Relaxed surfaces of CoCuSb2Zn2 (I-42d)

Miller indices refer to the conventional cell with roughly a = 5.9 Å, c = 11.8 Å. A slab's termination, or an adsorbate's site, needn't be the most stable one. Unless it was free, the lattice is the bulk crystal's, which may come from another functional.

A (112) slab (6 Co, 6 Cu, 12 Sb and 12 Zn atoms), relaxed in RPBE with the first 12 atoms held:
36
Lattice="7.42 0 0 0 8.6237 0 0 0 23.1262" pbc="T T F"
Sb 4.923 4.254 10.649
Sb 1.213 6.525 10.649
Sb 4.857 0.057 10.743
Sb 1.147 2.098 10.743
Co 2.409 0 11.573
Co 6.119 2.156 11.573
Cu 2.409 4.312 11.573
Cu 6.119 6.468 11.573
Zn 7.366 0.033 12.424
Zn 3.656 2.123 12.424
Zn 7.328 4.279 12.477
Zn 3.618 6.501 12.477
Sb 3.741 2.266 7.146
Sb 0.031 8.513 7.146
Sb 7.331 4.422 7.293
Sb 3.621 6.357 7.293
Cu 4.899 0.026 7.982
Cu 1.189 2.13 7.982
Co 4.924 4.327 8.125
Co 1.214 6.453 8.125
Zn 2.414 4.245 8.802
Zn 6.124 6.535 8.802
Zn 2.432 0.019 8.882
Zn 6.142 2.137 8.882
Sb 6.108 2.194 14.211
Sb 2.398 8.586 14.211
Sb 2.39 4.335 14.317
Sb 6.1 6.445 14.317
Co 7.333 4.315 14.964
Co 3.623 6.465 14.964
Cu 7.329 0.028 15.153
Cu 3.619 2.128 15.153
Zn 4.906 4.356 15.721
Zn 1.196 6.424 15.721
Zn 1.095 2.237 15.831
Zn 4.805 8.543 15.831

A (112) slab with H added as an adsorbate (6 Co, 6 Cu, 1 H, 12 Sb and 12 Zn atoms), relaxed in RPBE with the first 24 atoms held:
37
Lattice="7.42 0 0 0 8.6237 0 0 0 23.1262" pbc="T T F"
Sb 3.741 2.266 5.896
Sb 0.031 8.513 5.896
Sb 7.331 4.422 6.043
Sb 3.621 6.357 6.043
Cu 4.899 0.026 6.732
Cu 1.189 2.13 6.732
Co 4.924 4.327 6.875
Co 1.214 6.453 6.875
Zn 2.432 0.019 7.632
Zn 6.142 2.137 7.632
Zn 2.414 4.245 7.552
Zn 6.124 6.535 7.552
Sb 4.923 4.254 9.399
Sb 1.213 6.525 9.399
Sb 4.857 0.057 9.493
Sb 1.147 2.098 9.493
Co 2.409 0 10.323
Co 6.119 2.156 10.323
Cu 2.409 4.312 10.323
Cu 6.119 6.468 10.323
Zn 7.366 0.033 11.174
Zn 3.656 2.123 11.174
Zn 7.328 4.279 11.227
Zn 3.618 6.501 11.227
Sb 6.13 2.214 12.915
Sb 2.426 4.334 13.049
Sb 6.12 6.461 13.004
Sb 2.423 8.581 12.979
Co 3.656 6.451 13.709
Co 7.365 4.328 13.843
Cu 7.348 0.038 13.877
Cu 3.666 2.153 13.888
Zn 1.106 2.25 14.549
Zn 1.203 6.401 14.5
Zn 4.987 4.409 14.578
Zn 4.84 8.542 14.557
H 6.759 4.297 15.307

A (112) slab with H added as an adsorbate (6 Co, 6 Cu, 1 H, 12 Sb and 12 Zn atoms), relaxed in RPBE with the first 24 atoms held:
37
Lattice="7.42 0 0 0 8.6237 0 0 0 23.1262" pbc="T T F"
Sb 3.741 2.266 5.896
Sb 0.031 8.513 5.896
Sb 7.331 4.422 6.043
Sb 3.621 6.357 6.043
Cu 4.899 0.026 6.732
Cu 1.189 2.13 6.732
Co 4.924 4.327 6.875
Co 1.214 6.453 6.875
Zn 2.432 0.019 7.632
Zn 6.142 2.137 7.632
Zn 2.414 4.245 7.552
Zn 6.124 6.535 7.552
Sb 4.923 4.254 9.399
Sb 1.213 6.525 9.399
Sb 4.857 0.057 9.493
Sb 1.147 2.098 9.493
Co 2.409 0 10.323
Co 6.119 2.156 10.323
Cu 2.409 4.312 10.323
Cu 6.119 6.468 10.323
Zn 7.366 0.033 11.174
Zn 3.656 2.123 11.174
Zn 7.328 4.279 11.227
Zn 3.618 6.501 11.227
Sb 6.052 2.22 12.923
Sb 2.404 8.604 12.93
Sb 2.402 4.302 13.086
Sb 6.078 6.481 13.102
Co 7.319 4.332 13.702
Co 3.62 6.472 13.695
Cu 7.282 0.058 13.838
Cu 3.616 2.13 14.157
Zn 1.194 6.447 14.423
Zn 1.033 2.222 14.52
Zn 4.908 4.379 14.496
Zn 4.677 8.498 14.738
H 4.12 1.326 15.54
